Relaxed structures from a DFT study of a C vacancy near the interface of SiO2 on 4H-SiC(11-20)

They can include metastable forms and reference structures, such as a clean host or a free molecule. Learned potentials proposed many of the starting structures, and made any amorphous part.

A periodic cell (C79H4O57Si106, charge -2), relaxed in r2SCAN:
246
Lattice="10.6618 0 0 0 10.0772 0 0.455 0.5969 26.1351" pbc="T T T"
C 8.087 2.128 0.522
Si 2.789 0.168 0.627
C 2.806 2.092 0.586
C 6.403 9.531 0.619
Si 8.104 0.224 0.718
Si 4.553 5.201 0.728
C 4.533 7.091 0.661
C 10.033 7.237 0.743
Si 6.326 7.636 0.67
Si 1.002 2.649 0.773
Si 6.312 2.737 0.774
C 0.915 4.546 0.781
C 6.32 4.609 0.818
Si 9.902 5.367 0.793
C 1.069 9.529 0.758
Si 1.159 7.684 0.899
Si 9.002 2.744 2.146
Si 0.11 0.186 2.232
Si 5.43 0.164 2.17
Si 3.678 2.683 2.196
C 3.666 4.567 2.243
C 7.25 7.121 2.223
Si 9.028 7.785 2.242
C 3.657 9.631 2.196
C 8.997 9.673 2.226
C 0.102 2.071 2.26
C 5.443 2.052 2.257
C 9.009 4.635 2.269
Si 1.892 5.177 2.302
Si 7.229 5.237 2.318
Si 3.7 7.727 2.263
C 1.963 7.048 2.38
C 2.775 2.075 3.741
C 8.114 2.103 3.716
C 6.338 9.63 3.723
Si 2.782 0.181 3.76
Si 8.109 0.209 3.765
Si 0.993 2.696 3.805
Si 6.331 2.697 3.792
C 0.998 4.579 3.824
C 6.329 4.587 3.814
Si 4.556 5.215 3.799
Si 9.89 5.228 3.818
C 4.589 7.115 3.783
C 9.894 7.13 3.782
Si 1.015 7.734 3.845
Si 6.357 7.746 3.777
C 1.009 9.624 3.762
Si 0.117 0.182 5.318
Si 5.443 0.181 5.296
C 0.111 2.075 5.324
C 5.442 2.075 5.314
Si 3.664 2.699 5.309
Si 8.998 2.708 5.302
C 3.666 4.59 5.325
C 8.998 4.595 5.33
C 7.227 7.119 5.312
Si 3.671 7.739 5.335
Si 9.002 7.748 5.326
C 3.669 9.629 5.293
C 8.994 9.64 5.292
Si 1.891 5.222 5.364
Si 7.22 5.222 5.351
C 1.895 7.117 5.368
Si 8.106 0.186 6.845
C 2.778 2.079 6.84
C 8.104 2.08 6.829
C 9.886 7.12 6.846
C 1.004 9.631 6.841
C 6.33 9.63 6.826
Si 2.781 0.182 6.856
Si 0.999 2.713 6.878
Si 6.329 2.7 6.868
C 1.006 4.6 6.886
C 6.328 4.589 6.868
Si 4.552 5.223 6.882
Si 9.889 5.225 6.878
C 4.546 7.117 6.862
Si 1.002 7.742 6.923
Si 6.319 7.741 6.859
Si 10.773 0.207 8.381
C 5.446 2.075 8.397
C 10.767 2.096 8.392
Si 3.666 2.705 8.4
Si 8.997 2.706 8.389
C 3.67 4.592 8.408
C 8.993 4.589 8.388
Si 7.219 5.225 8.412
C 7.195 7.117 8.376
Si 3.654 7.737 8.436
Si 8.978 7.739 8.382
C 3.672 9.627 8.38
C 8.999 9.63 8.358
Si 5.447 10.255 8.393
Si 1.891 5.231 8.458
C 1.884 7.123 8.465
C 2.782 2.077 9.914
C 8.114 2.061 9.914
C 6.34 4.588 9.94
Si 9.906 5.221 9.928
C 9.851 7.102 9.862
Si 6.323 7.729 9.947
C 6.348 9.621 9.912
C 0.994 9.694 9.875
Si 8.126 10.24 9.917
Si 2.785 10.261 9.934
Si 1.004 2.705 9.971
Si 6.342 2.7 9.951
C 1.012 4.583 9.969
Si 4.551 5.222 9.973
C 4.526 7.112 9.961
Si 0.94 7.801 10.034
C 9.032 4.551 11.445
C 7.282 7.096 11.43
Si 9.066 7.7 11.447
C 9.024 9.601 11.428
C 3.736 9.666 11.443
C 5.465 2.08 11.487
C 10.773 2.067 11.511
Si 3.67 2.685 11.461
Si 9.012 2.676 11.459
C 3.687 4.561 11.494
Si 7.266 5.202 11.473
Si 10.808 10.246 11.461
Si 5.469 10.268 11.46
Si 1.875 5.223 11.596
Si 3.66 7.777 11.574
Si 1.399 7.535 12.383
C 2.757 2.005 12.931
C 4.735 7.017 12.94
C 10.03 7.042 12.902
C 1.067 9.541 12.91
C 8.101 2.014 12.985
Si 6.357 2.674 13.045
C 6.406 4.551 13.028
Si 4.623 5.155 13.017
Si 9.979 5.191 12.96
Si 6.43 7.718 12.962
C 6.333 9.614 12.984
Si 2.79 10.197 12.979
Si 8.114 10.192 12.968
Si 1.028 2.656 13.087
C 1.066 4.499 13.121
Si 3.594 2.565 14.441
Si 9.007 2.666 14.429
Si 3.909 7.621 14.431
Si 9.142 7.634 14.439
C 9.041 9.486 14.403
Si 10.761 10.093 14.416
C 9.068 4.549 14.479
Si 7.333 5.27 14.497
C 2.17 7.112 14.508
C 7.354 7.127 14.489
C 3.758 9.476 14.481
C 10.733 1.921 14.579
C 5.385 2.009 14.573
C 3.76 4.457 14.592
Si 2.016 5.293 14.605
Si 5.479 10.19 14.58
H 8.591 9.848 15.334
H 2.907 2.054 15.645
O 9.777 6.865 15.81
O 4.857 7.244 15.768
O 0.58 9.367 15.802
O 3.071 9.415 15.8
O 6.273 9.45 15.83
O 5.503 2.667 15.892
O 1.013 4.984 15.867
O 6.474 4.979 15.865
Si 10.07 5.253 15.895
Si 6.39 7.801 15.946
Si 1.804 8.303 15.862
O 0.348 2.324 16
O 8.457 2.286 15.955
Si 5.021 4.263 15.969
Si 9.696 2.746 16.918
O 9.634 4.365 17.211
O 1.661 7.578 17.32
O 4.402 4.601 17.425
O 7.022 7.475 17.429
O 9.652 2.026 18.344
Si 1.742 7.782 18.896
Si 7.202 8.109 18.904
Si 4.586 4.286 18.975
O 8.629 8.889 19.005
O 5.884 9.028 19.148
O 3.315 8.045 19.206
O 3.996 2.841 19.319
O 6.149 4.298 19.376
O 0.656 8.909 19.358
O 3.77 10.446 19.61
O 1.426 6.466 19.813
Si 4.427 9.015 19.834
Si 9.332 2.103 19.91
O 3.804 5.35 19.891
Si 9.87 9.214 20.008
O 7.23 7.07 20.148
Si 3.32 1.74 20.245
O 7.785 2.43 20.218
O 1.723 1.956 20.257
O 9.731 0.665 20.494
O 10.195 3.216 20.707
Si 6.89 3.684 20.674
Si 2.499 5.708 20.765
Si 1.013 2.978 21.288
O 1.798 4.386 21.366
O 7.748 4.858 21.362
O 9.755 8.405 21.401
O 4.6 8.651 21.405
Si 7.19 6.351 21.591
O 3.723 1.771 21.811
O 5.808 3.251 21.774
O 3.03 6.608 22.015
O 5.673 6.374 22.175
Si 4.414 7.376 22.38
Si 4.997 2.208 22.679
O 8.124 7.007 22.74
O 1.011 2.323 22.783
Si 8.999 8.36 22.818
O 5.904 0.925 22.994
O 7.998 9.586 23.128
Si 7.198 0.666 23.928
O 8.075 2.036 23.93
O 4.393 7.903 23.908
O 4.519 2.9 24.046
O 10.03 3.786 24.048
O 10.132 8.288 23.977
Si 0.85 3.15 24.161
O 2.217 4.038 24.339
O 7.582 4.572 24.439
Si 8.635 3.315 24.755
Si 3.626 3.675 25.131
Si 3.949 8.36 25.384
Si 10.29 8.991 25.417
O 6.468 10.476 25.379
O 4.308 5.104 25.534
Si 7.752 5.805 25.513
O 7.431 7.428 25.467
O 0.952 9.97 25.529
O 3.857 10.001 25.482
O 9.132 10.125 25.525
O 0.75 2.467 25.63
H 6.003 2.896 25.741
O 9.363 5.664 25.684
O 2.458 7.758 25.708
H 1.899 5.543 26.049

A periodic cell (C79H4O57Si106, charge +2), relaxed in HSE06:
246
Lattice="10.6618 0 0 0 10.0772 0 0.455 0.5969 26.1351" pbc="T T T"
C 8.105 2.114 0.541
Si 2.8 0.154 0.626
C 2.828 2.075 0.595
C 6.416 9.519 0.616
Si 8.117 0.211 0.722
Si 4.573 5.188 0.728
C 4.551 7.076 0.668
Si 6.343 7.621 0.667
Si 1.027 2.635 0.771
Si 6.332 2.726 0.775
C 0.936 4.531 0.793
C 6.336 4.595 0.834
Si 9.924 5.353 0.795
C 10.052 7.221 0.754
C 1.08 9.513 0.759
Si 1.176 7.67 0.899
Si 9.022 2.729 2.137
Si 5.449 0.148 2.158
Si 0.126 0.172 2.223
Si 3.7 2.666 2.183
C 7.272 7.108 2.233
Si 3.721 7.713 2.249
Si 9.047 7.772 2.235
C 3.675 9.616 2.204
C 9.015 9.658 2.241
C 5.462 2.035 2.267
C 0.12 2.056 2.27
C 3.686 4.55 2.252
C 9.028 4.619 2.282
Si 1.914 5.162 2.291
Si 7.252 5.224 2.313
C 1.986 7.032 2.388
Si 2.802 0.168 3.742
C 2.794 2.059 3.746
C 8.134 2.089 3.729
C 6.357 9.616 3.731
Si 8.126 0.197 3.755
Si 1.014 2.68 3.79
Si 6.352 2.682 3.779
C 1.018 4.561 3.828
C 6.35 4.572 3.823
Si 4.581 5.199 3.778
Si 9.913 5.213 3.805
C 4.614 7.099 3.783
C 9.918 7.115 3.794
Si 1.035 7.721 3.822
Si 6.381 7.733 3.761
C 1.029 9.61 3.772
Si 0.131 0.172 5.297
Si 5.465 0.169 5.275
C 0.128 2.06 5.332
C 5.463 2.06 5.321
Si 3.687 2.683 5.282
Si 9.017 2.694 5.285
C 3.689 4.574 5.323
C 9.02 4.581 5.339
Si 1.917 5.202 5.332
Si 7.245 5.209 5.33
C 7.256 7.105 5.317
Si 3.704 7.726 5.3
Si 9.022 7.737 5.307
C 3.69 9.613 5.297
C 9.014 9.626 5.306
C 1.927 7.098 5.361
Si 2.801 0.172 6.822
Si 8.125 0.177 6.828
C 2.795 2.063 6.836
C 8.126 2.069 6.842
Si 6.349 2.687 6.845
Si 4.584 5.205 6.842
C 4.588 7.101 6.848
Si 1.02 7.737 6.849
Si 6.362 7.731 6.832
C 6.352 9.617 6.835
Si 1.02 2.687 6.851
C 1.023 4.577 6.878
C 6.355 4.577 6.871
Si 9.91 5.209 6.853
C 9.915 7.107 6.862
C 1.021 9.619 6.856
C 5.458 2.065 8.395
C 10.788 2.072 8.412
Si 3.684 2.683 8.361
Si 9.005 2.692 8.377
C 3.691 4.574 8.391
C 9.023 4.581 8.396
Si 1.924 5.2 8.386
Si 7.245 5.205 8.388
C 1.933 7.098 8.417
C 7.248 7.103 8.389
Si 3.706 7.737 8.357
Si 9.016 7.739 8.367
C 3.684 9.617 8.377
C 9.012 9.622 8.385
Si 5.463 10.251 8.363
Si 10.78 10.257 8.367
Si 0.972 7.782 9.819
C 2.786 2.06 9.905
C 8.116 2.069 9.926
Si 1.012 2.676 9.947
Si 6.34 2.687 9.928
C 1.03 4.599 9.943
C 6.358 4.578 9.936
Si 4.59 5.196 9.908
Si 9.903 5.203 9.918
C 4.573 7.092 9.9
C 9.929 7.101 9.938
Si 6.374 7.736 9.913
C 1.017 9.625 9.946
C 6.339 9.62 9.918
Si 2.798 10.248 9.9
Si 8.117 10.255 9.911
Si 3.666 2.664 11.433
C 7.278 7.107 11.443
Si 3.782 7.739 11.428
C 5.438 2.068 11.481
C 10.77 2.086 11.513
Si 8.992 2.693 11.461
C 3.705 4.577 11.463
C 9.032 4.584 11.455
Si 1.937 5.076 11.476
Si 7.251 5.207 11.462
Si 9.039 7.751 11.456
C 3.653 9.596 11.458
C 9.001 9.629 11.454
Si 5.449 10.252 11.451
Si 10.765 10.268 11.472
C 2.733 2.041 12.916
C 4.632 7.031 12.902
C 8.081 2.053 12.994
Si 6.326 2.688 13.041
C 1.082 4.649 13.047
C 6.377 4.573 13.015
Si 4.602 5.152 13.024
Si 9.937 5.229 12.966
C 9.964 7.114 12.983
Si 6.392 7.75 12.953
C 0.999 9.63 12.999
C 6.298 9.634 12.985
Si 2.768 10.243 13.002
Si 8.077 10.237 12.987
Si 1.014 2.715 13.062
Si 1.017 7.796 13.127
Si 3.572 2.598 14.449
Si 8.969 2.742 14.446
Si 3.87 7.701 14.41
C 9.036 4.622 14.471
Si 7.282 5.302 14.497
C 2.085 7.209 14.52
C 7.259 7.163 14.494
Si 9.013 7.711 14.539
C 3.713 9.536 14.489
C 8.984 9.565 14.464
Si 10.684 10.238 14.524
C 5.358 2.048 14.567
C 10.722 2.06 14.595
C 3.726 4.501 14.593
Si 2.007 5.325 14.61
Si 5.449 10.231 14.585
H 8.49 9.937 15.371
H 2.866 2.082 15.637
O 4.766 7.27 15.723
O 6.43 5.009 15.849
O 0.959 5.064 15.809
O 9.711 6.931 15.832
O 3.07 9.479 15.798
O 6.204 9.468 15.821
O 5.469 2.692 15.86
Si 10.015 5.319 15.916
O 0.57 9.48 15.851
O 8.457 2.347 15.959
O 0.332 2.447 15.971
Si 4.993 4.279 16.014
Si 6.301 7.827 15.991
Si 1.791 8.432 15.994
Si 9.683 2.812 16.953
O 9.599 4.433 17.205
O 1.658 7.605 17.343
O 4.353 4.605 17.43
O 6.954 7.488 17.422
O 9.697 2.074 18.34
Si 7.157 8.112 18.935
Si 4.537 4.285 19.009
Si 1.712 7.795 18.965
O 8.592 8.867 18.977
O 5.837 9.024 19.13
O 3.28 8.072 19.208
O 3.948 2.837 19.296
O 0.597 8.907 19.326
O 6.103 4.31 19.36
O 3.751 10.456 19.614
O 1.391 6.471 19.835
Si 9.319 2.119 19.918
O 3.741 5.359 19.878
Si 4.398 9.029 19.862
Si 9.817 9.206 20.008
O 7.771 2.47 20.124
O 7.193 7.065 20.145
Si 3.299 1.744 20.264
O 1.705 1.96 20.276
O 9.675 0.661 20.45
Si 6.872 3.694 20.648
O 10.178 3.205 20.734
Si 2.462 5.706 20.797
Si 0.997 2.971 21.318
O 7.728 4.864 21.334
O 1.765 4.388 21.385
O 9.725 8.413 21.398
O 4.58 8.646 21.414
Si 7.171 6.348 21.599
O 5.813 3.225 21.746
O 3.725 1.782 21.815
O 3.011 6.613 22.022
O 5.653 6.368 22.167
Si 4.401 7.368 22.39
Si 5.007 2.205 22.679
O 8.11 7.006 22.733
O 1.013 2.312 22.803
Si 8.99 8.354 22.829
O 5.908 0.926 23.011
O 7.997 9.578 23.155
Si 7.199 0.661 23.941
O 4.396 7.888 23.915
O 8.087 2.019 23.961
O 4.543 2.91 24.044
O 10.133 8.275 23.979
O 10.045 3.773 24.077
Si 0.86 3.134 24.18
O 2.224 4.02 24.369
O 7.594 4.552 24.464
Si 8.65 3.3 24.765
Si 3.644 3.665 25.13
Si 3.959 8.345 25.385
Si 10.306 8.975 25.414
O 6.486 10.471 25.404
Si 7.771 5.787 25.524
O 7.45 7.406 25.486
O 3.874 9.981 25.5
O 9.155 10.105 25.549
O 4.319 5.089 25.554
O 0.971 9.946 25.554
O 0.765 2.448 25.651
O 9.378 5.642 25.706
O 2.476 7.737 25.727
H 6.011 2.88 25.751
H 1.916 5.526 26.056

A periodic cell (C79H4O57Si106, charge +1, net moment 1 μB), relaxed in HSE06:
246
Lattice="10.6618 0 0 0 10.0772 0 0.455 0.5969 26.1351" pbc="T T T"
C 8.106 2.115 0.546
Si 2.8 0.153 0.634
C 2.829 2.075 0.599
C 6.417 9.52 0.621
Si 8.118 0.211 0.73
Si 4.574 5.188 0.737
C 4.55 7.076 0.67
Si 6.343 7.621 0.676
Si 1.027 2.636 0.781
Si 6.333 2.726 0.784
C 0.938 4.532 0.801
C 6.338 4.596 0.841
Si 9.925 5.353 0.806
C 10.051 7.221 0.759
C 1.079 9.514 0.765
Si 1.174 7.671 0.912
Si 9.023 2.729 2.148
Si 5.45 0.148 2.167
Si 0.127 0.172 2.234
Si 3.7 2.667 2.193
C 7.272 7.108 2.238
Si 9.047 7.773 2.246
C 3.675 9.616 2.208
C 9.015 9.659 2.245
C 5.463 2.036 2.271
C 0.121 2.056 2.276
C 3.686 4.551 2.257
C 9.03 4.62 2.289
Si 1.915 5.163 2.304
Si 7.253 5.225 2.324
Si 3.72 7.713 2.259
C 1.985 7.033 2.399
C 8.135 2.089 3.733
C 6.357 9.616 3.734
Si 2.801 0.168 3.753
Si 8.127 0.197 3.766
C 2.795 2.059 3.75
Si 1.015 2.681 3.801
Si 6.353 2.682 3.788
C 1.02 4.564 3.836
C 6.351 4.572 3.828
Si 4.581 5.2 3.789
Si 9.915 5.215 3.817
C 4.613 7.099 3.789
C 9.918 7.116 3.8
Si 1.036 7.722 3.843
Si 6.38 7.733 3.772
C 1.028 9.611 3.779
Si 0.132 0.172 5.312
Si 5.463 0.168 5.285
C 0.129 2.063 5.337
C 5.464 2.059 5.324
Si 3.687 2.683 5.293
Si 9.018 2.695 5.296
C 3.691 4.574 5.328
C 9.023 4.583 5.345
Si 1.919 5.206 5.348
Si 7.247 5.208 5.341
C 7.255 7.104 5.322
Si 3.701 7.726 5.314
Si 9.024 7.737 5.322
C 3.688 9.613 5.301
C 9.014 9.627 5.31
C 1.924 7.103 5.383
Si 2.797 0.17 6.834
Si 8.123 0.176 6.839
C 2.795 2.062 6.838
C 8.127 2.069 6.844
Si 6.358 7.727 6.844
C 6.349 9.614 6.836
Si 1.022 2.695 6.863
Si 6.35 2.686 6.854
C 1.031 4.586 6.887
C 6.358 4.575 6.875
Si 4.584 5.203 6.854
Si 9.917 5.212 6.865
C 4.582 7.099 6.855
C 9.916 7.109 6.868
Si 1.022 7.738 6.895
C 1.018 9.622 6.863
Si 10.778 0.192 8.379
C 5.458 2.058 8.395
C 10.789 2.083 8.411
Si 3.683 2.679 8.37
Si 9.012 2.695 8.384
C 3.694 4.569 8.394
C 9.033 4.582 8.401
Si 1.926 5.215 8.412
Si 7.255 5.202 8.395
C 7.249 7.098 8.387
Si 3.696 7.728 8.379
Si 9.018 7.737 8.381
C 3.681 9.611 8.381
C 9.009 9.623 8.384
Si 5.457 10.243 8.371
C 1.918 7.115 8.475
C 2.79 2.05 9.906
C 8.12 2.064 9.924
Si 6.345 2.671 9.934
C 6.375 4.562 9.934
Si 4.608 5.175 9.913
Si 9.923 5.211 9.927
C 4.586 7.069 9.894
C 9.909 7.106 9.936
Si 6.368 7.722 9.912
C 6.336 9.605 9.914
C 0.996 9.663 9.935
Si 2.784 10.238 9.907
Si 8.113 10.25 9.914
Si 1.02 2.694 9.954
C 1.05 4.605 9.955
Si 0.964 7.806 9.953
Si 3.684 2.643 11.43
C 7.269 7.099 11.44
Si 3.723 7.636 11.424
Si 5.433 10.213 11.449
C 5.448 2.027 11.478
C 10.768 2.104 11.509
Si 8.995 2.698 11.459
C 3.759 4.513 11.459
C 9.039 4.584 11.451
Si 2.028 5.15 11.467
Si 7.26 5.201 11.461
Si 9.025 7.746 11.454
C 3.63 9.539 11.452
C 8.997 9.629 11.451
Si 10.76 10.293 11.469
C 2.736 2.031 12.905
C 4.646 7.006 12.896
C 8.087 2.049 12.993
Si 1.023 2.733 13.049
Si 6.331 2.672 13.034
C 6.394 4.557 13.016
C 1.102 4.657 13.022
Si 4.62 5.129 13.014
Si 9.956 5.239 12.952
C 9.938 7.12 12.979
Si 6.386 7.734 12.95
Si 1 7.824 12.981
C 6.295 9.618 12.983
C 0.975 9.668 13.003
Si 2.754 10.232 12.986
Si 8.073 10.233 12.982
Si 3.569 2.591 14.435
Si 8.979 2.749 14.437
C 2.064 7.225 14.444
Si 3.858 7.69 14.379
C 9.052 4.627 14.463
Si 7.294 5.299 14.492
C 7.258 7.159 14.495
Si 9.014 7.715 14.527
C 3.71 9.527 14.468
C 8.977 9.57 14.463
Si 10.678 10.251 14.515
C 5.356 2.039 14.559
C 10.727 2.071 14.591
C 3.727 4.496 14.583
Si 2.003 5.342 14.568
Si 5.44 10.221 14.572
H 8.476 9.939 15.366
H 2.871 2.076 15.628
O 4.748 7.264 15.709
O 6.435 5.004 15.845
O 0.975 5.089 15.794
O 9.712 6.941 15.83
O 0.561 9.488 15.846
O 3.059 9.466 15.773
O 6.188 9.461 15.819
O 5.474 2.687 15.852
Si 10.031 5.334 15.899
Si 1.771 8.422 15.933
O 8.463 2.365 15.957
O 0.339 2.467 15.97
Si 4.994 4.274 15.992
Si 6.283 7.818 15.973
Si 9.691 2.836 16.94
O 9.617 4.456 17.2
O 1.662 7.604 17.302
O 4.364 4.594 17.422
O 6.924 7.487 17.421
O 9.694 2.104 18.335
Si 1.713 7.785 18.917
Si 7.143 8.113 18.921
Si 4.546 4.275 18.994
O 8.584 8.859 18.974
O 5.832 9.04 19.135
O 3.281 8.057 19.191
O 3.974 2.821 19.294
O 0.594 8.89 19.305
O 6.109 4.311 19.363
O 3.715 10.444 19.614
O 1.395 6.461 19.797
Si 4.385 9.025 19.85
Si 9.321 2.123 19.908
O 3.743 5.338 19.872
Si 9.819 9.201 19.989
O 7.774 2.469 20.14
O 7.174 7.069 20.139
Si 3.3 1.744 20.26
O 1.71 1.982 20.274
O 9.684 0.66 20.423
O 10.173 3.202 20.743
Si 6.874 3.697 20.653
Si 2.459 5.709 20.774
Si 0.995 2.984 21.32
O 7.724 4.873 21.338
O 1.752 4.405 21.385
O 9.733 8.425 21.393
O 4.569 8.649 21.406
Si 7.163 6.359 21.593
O 3.731 1.777 21.811
O 5.816 3.23 21.754
O 3.004 6.619 22
O 5.648 6.378 22.172
Si 4.39 7.374 22.384
Si 5.008 2.206 22.681
O 8.107 7.021 22.721
O 1.02 2.323 22.805
Si 8.994 8.364 22.822
O 5.91 0.929 23.016
O 8.004 9.59 23.15
Si 7.202 0.665 23.946
O 4.375 7.891 23.911
O 8.087 2.025 23.966
O 4.537 2.909 24.045
O 10.132 8.281 23.979
O 10.046 3.774 24.081
Si 0.863 3.141 24.185
O 2.227 4.027 24.373
O 7.598 4.557 24.469
Si 8.652 3.303 24.776
Si 3.645 3.665 25.137
Si 3.954 8.345 25.39
Si 10.305 8.974 25.42
O 6.488 10.467 25.405
Si 7.773 5.788 25.534
O 7.451 7.407 25.491
O 3.871 9.981 25.503
O 4.324 5.088 25.558
O 0.968 9.948 25.56
O 9.152 10.106 25.552
O 0.768 2.453 25.654
O 9.38 5.642 25.713
O 2.472 7.738 25.736
H 6.015 2.885 25.755
H 1.917 5.528 26.065

A periodic cell (C79H4O57Si106), relaxed in HSE06:
246
Lattice="10.6618 0 0 0 10.0772 0 0.455 0.5969 26.1351" pbc="T T T"
Si 2.799 0.151 0.641
C 2.829 2.075 0.603
C 8.107 2.115 0.55
C 6.417 9.519 0.626
Si 8.119 0.209 0.736
Si 4.574 5.188 0.745
C 4.549 7.076 0.673
Si 6.343 7.62 0.683
Si 1.027 2.637 0.79
Si 6.333 2.726 0.792
C 0.939 4.533 0.808
C 6.339 4.596 0.847
Si 9.925 5.353 0.816
C 10.05 7.222 0.762
C 1.078 9.513 0.771
Si 1.173 7.671 0.924
Si 5.449 0.147 2.175
Si 0.127 0.171 2.245
Si 3.699 2.667 2.202
Si 9.023 2.729 2.159
C 7.271 7.108 2.241
C 3.674 9.616 2.212
C 9.015 9.659 2.249
C 5.463 2.035 2.275
C 0.122 2.056 2.281
C 3.687 4.551 2.262
C 9.031 4.621 2.295
Si 1.915 5.163 2.316
Si 7.254 5.225 2.333
Si 3.72 7.713 2.268
Si 9.047 7.772 2.255
C 1.984 7.035 2.409
C 8.136 2.089 3.737
C 6.356 9.616 3.737
Si 2.8 0.167 3.764
Si 8.127 0.196 3.775
C 2.795 2.059 3.754
Si 1.015 2.683 3.812
Si 6.353 2.681 3.798
C 1.022 4.566 3.844
C 6.353 4.571 3.833
Si 4.582 5.199 3.8
Si 9.916 5.216 3.828
C 4.612 7.099 3.794
C 9.917 7.117 3.805
Si 6.38 7.732 3.782
C 1.027 9.611 3.785
Si 1.036 7.723 3.864
Si 0.132 0.172 5.326
Si 5.461 0.165 5.294
C 0.131 2.065 5.343
C 5.464 2.058 5.326
Si 3.687 2.682 5.303
Si 9.02 2.696 5.306
C 3.692 4.573 5.331
C 7.254 7.103 5.325
Si 3.698 7.724 5.329
Si 9.026 7.737 5.335
C 3.687 9.612 5.305
C 9.012 9.628 5.313
C 9.026 4.583 5.35
Si 1.921 5.21 5.364
Si 7.248 5.207 5.351
C 1.921 7.106 5.403
Si 2.794 0.165 6.847
Si 8.12 0.175 6.847
C 2.795 2.059 6.84
C 8.128 2.069 6.846
C 6.346 9.611 6.837
Si 1.024 2.702 6.876
Si 6.351 2.683 6.863
C 1.039 4.593 6.895
C 6.361 4.571 6.878
Si 4.585 5.2 6.866
Si 9.924 5.216 6.877
C 4.574 7.095 6.861
C 9.918 7.111 6.872
Si 1.025 7.74 6.942
Si 6.352 7.722 6.854
C 1.015 9.625 6.871
Si 10.775 0.202 8.391
C 5.459 2.049 8.395
C 10.793 2.097 8.414
Si 3.682 2.672 8.38
Si 9.018 2.698 8.391
C 3.697 4.56 8.395
C 9.044 4.582 8.404
Si 1.931 5.233 8.436
Si 7.267 5.199 8.4
C 7.251 7.093 8.378
Si 3.688 7.716 8.406
Si 9.014 7.736 8.388
C 3.677 9.602 8.384
C 9.004 9.626 8.382
Si 5.451 10.233 8.379
C 1.904 7.13 8.536
C 2.792 2.036 9.907
C 8.124 2.057 9.923
Si 6.349 2.652 9.939
C 6.394 4.542 9.931
Si 4.632 5.152 9.91
Si 9.94 5.225 9.935
C 4.618 7.042 9.881
C 9.874 7.111 9.928
Si 6.365 7.705 9.908
C 6.333 9.589 9.91
C 0.972 9.685 9.93
Si 2.767 10.215 9.917
Si 8.107 10.244 9.917
Si 1.031 2.717 9.965
C 1.076 4.628 9.975
Si 0.927 7.823 10.106
Si 3.698 2.623 11.428
C 9.046 4.585 11.449
C 7.259 7.089 11.437
Si 3.674 7.477 11.42
C 3.601 9.465 11.445
C 8.989 9.629 11.449
Si 5.408 10.166 11.447
C 5.452 1.987 11.476
C 10.766 2.122 11.505
Si 8.998 2.704 11.457
C 3.804 4.466 11.455
Si 7.269 5.193 11.461
Si 2.131 5.252 11.46
Si 9.003 7.739 11.452
Si 10.752 10.316 11.467
Si 0.953 7.842 12.813
C 2.738 2.015 12.895
Si 9.972 5.254 12.94
C 4.679 6.974 12.899
C 8.092 2.044 12.991
Si 6.335 2.652 13.028
Si 1.035 2.754 13.033
C 6.414 4.536 13.017
C 1.127 4.68 12.991
Si 4.644 5.105 13.011
C 9.897 7.127 12.984
Si 6.385 7.715 12.952
C 6.292 9.6 12.981
C 0.949 9.689 13
Si 2.737 10.207 12.967
Si 8.067 10.227 12.978
Si 3.85 7.676 14.341
Si 3.566 2.579 14.422
Si 8.988 2.754 14.428
C 2.046 7.238 14.362
C 3.705 9.515 14.448
C 9.068 4.63 14.456
Si 7.306 5.293 14.489
Si 2.003 5.36 14.529
C 7.256 7.153 14.505
Si 9.008 7.72 14.524
C 8.968 9.577 14.465
Si 10.673 10.259 14.503
C 5.354 2.026 14.553
C 10.735 2.081 14.582
C 3.729 4.484 14.573
Si 5.429 10.207 14.56
H 8.462 9.949 15.364
H 2.875 2.064 15.619
O 4.724 7.255 15.697
O 3.049 9.45 15.749
O 5.478 2.677 15.846
O 6.44 4.992 15.841
O 0.992 5.109 15.777
O 9.714 6.95 15.832
O 0.554 9.491 15.835
O 6.168 9.451 15.819
Si 10.047 5.346 15.882
Si 1.754 8.408 15.869
O 8.471 2.378 15.954
O 0.348 2.48 15.967
Si 4.995 4.265 15.972
Si 6.26 7.806 15.959
Si 9.702 2.855 16.925
O 9.637 4.473 17.194
O 1.663 7.6 17.259
O 4.374 4.583 17.414
O 6.893 7.479 17.421
O 9.693 2.128 18.329
Si 1.712 7.778 18.867
Si 7.129 8.11 18.907
Si 4.555 4.272 18.98
O 8.574 8.85 18.97
O 5.83 9.05 19.142
O 3.277 8.058 19.166
O 3.983 2.821 19.301
O 0.588 8.873 19.282
O 6.115 4.306 19.365
O 3.702 10.442 19.613
O 1.405 6.456 19.761
Si 4.375 9.023 19.836
Si 9.324 2.125 19.896
O 3.754 5.336 19.866
Si 9.818 9.195 19.97
O 7.159 7.071 20.135
O 7.777 2.466 20.153
Si 3.302 1.746 20.26
O 1.712 1.986 20.278
O 9.69 0.657 20.397
O 10.171 3.197 20.749
Si 6.876 3.697 20.656
Si 2.461 5.713 20.75
Si 0.996 2.99 21.318
O 7.719 4.88 21.341
O 1.748 4.414 21.37
O 9.736 8.435 21.387
O 4.552 8.648 21.396
Si 7.156 6.366 21.589
O 3.736 1.774 21.811
O 5.82 3.233 21.762
O 2.998 6.619 21.985
O 5.643 6.386 22.176
Si 4.378 7.377 22.379
Si 5.009 2.208 22.684
O 8.104 7.033 22.712
O 1.027 2.336 22.806
Si 8.997 8.372 22.816
O 5.912 0.932 23.022
O 8.007 9.598 23.148
O 4.356 7.893 23.908
Si 7.205 0.668 23.953
O 8.088 2.03 23.971
O 4.532 2.909 24.047
O 10.13 8.287 23.978
O 10.046 3.776 24.084
Si 0.866 3.148 24.191
O 2.229 4.034 24.377
O 7.601 4.56 24.474
Si 8.654 3.306 24.785
Si 3.645 3.666 25.145
Si 3.951 8.344 25.394
Si 10.303 8.974 25.425
O 6.489 10.467 25.408
Si 7.774 5.788 25.544
O 7.45 7.406 25.494
O 3.868 9.98 25.506
O 4.328 5.087 25.562
O 0.965 9.951 25.564
O 9.15 10.106 25.554
O 0.772 2.456 25.656
O 9.381 5.643 25.719
O 2.469 7.739 25.744
H 6.018 2.888 25.759
H 1.92 5.528 26.073
